Relaxed surfaces of Sc3P2S (Immm)

Miller indices refer to the conventional cell with roughly a = 3.7 Å, b = 11.2 Å, c = 5.3 Å. A slab's termination, or an adsorbate's site, needn't be the most stable one. Unless it was free, the lattice is the bulk crystal's, which may come from another functional.

A (130) slab (10 P, 5 S and 15 Sc atoms), relaxed in r2SCAN:
30
Lattice="5.2829 0 0 -2.6415 7.9234 0 0 0 25.5375" pbc="T T F"
P 2.641 2.656 7.387
P 2.641 7.906 7.38
S 0 5.262 7.454
Sc 2.641 0.033 7.619
Sc 0 2.591 7.615
Sc 2.641 5.273 7.642
P 2.641 0.008 10.145
S 0 2.634 10.137
Sc 2.641 2.633 10.139
P 2.641 5.269 10.145
Sc 2.641 7.884 10.107
Sc 0 5.318 10.18
Sc 2.641 5.251 12.748
S 0 0 12.769
Sc 2.641 0 12.769
P 2.641 2.632 12.754
Sc 0 2.672 12.789
P 0 5.291 12.784
Sc 0 0.039 15.43
Sc 2.641 2.605 15.357
P 0 2.655 15.392
Sc 0 5.291 15.399
S 2.641 5.289 15.401
P 0 7.915 15.393
Sc 0 2.65 17.895
Sc 2.641 5.332 17.923
Sc 0 7.891 17.919
S 2.641 2.661 18.084
P 0 0.017 18.158
P 0 5.268 18.151

A (001) slab (10 P, 5 S and 15 Sc atoms), relaxed in r2SCAN:
30
Lattice="3.7327 0 0 0 11.2127 0 0 0 25.4659" pbc="T T F"
S 0 0 7.37
P 0 3.738 7.373
P 0 7.475 7.373
Sc 1.866 1.934 7.604
Sc 1.866 5.606 7.574
Sc 1.866 9.279 7.604
Sc 0 0 10.112
P 1.866 1.859 10.113
Sc 0 3.695 10.113
S 1.866 5.606 10.099
Sc 0 7.518 10.113
P 1.866 9.354 10.113
S 0 0 12.733
Sc 1.866 1.919 12.733
P 0 3.748 12.733
Sc 1.866 5.606 12.733
P 0 7.465 12.733
Sc 1.866 9.293 12.733
Sc 0 0 15.354
P 1.866 1.859 15.353
Sc 0 3.695 15.352
S 1.866 5.606 15.366
Sc 0 7.518 15.352
P 1.866 9.354 15.353
Sc 1.866 1.934 17.862
Sc 1.866 5.606 17.891
Sc 1.866 9.279 17.862
S 0 0 18.095
P 0 3.738 18.093
P 0 7.475 18.093
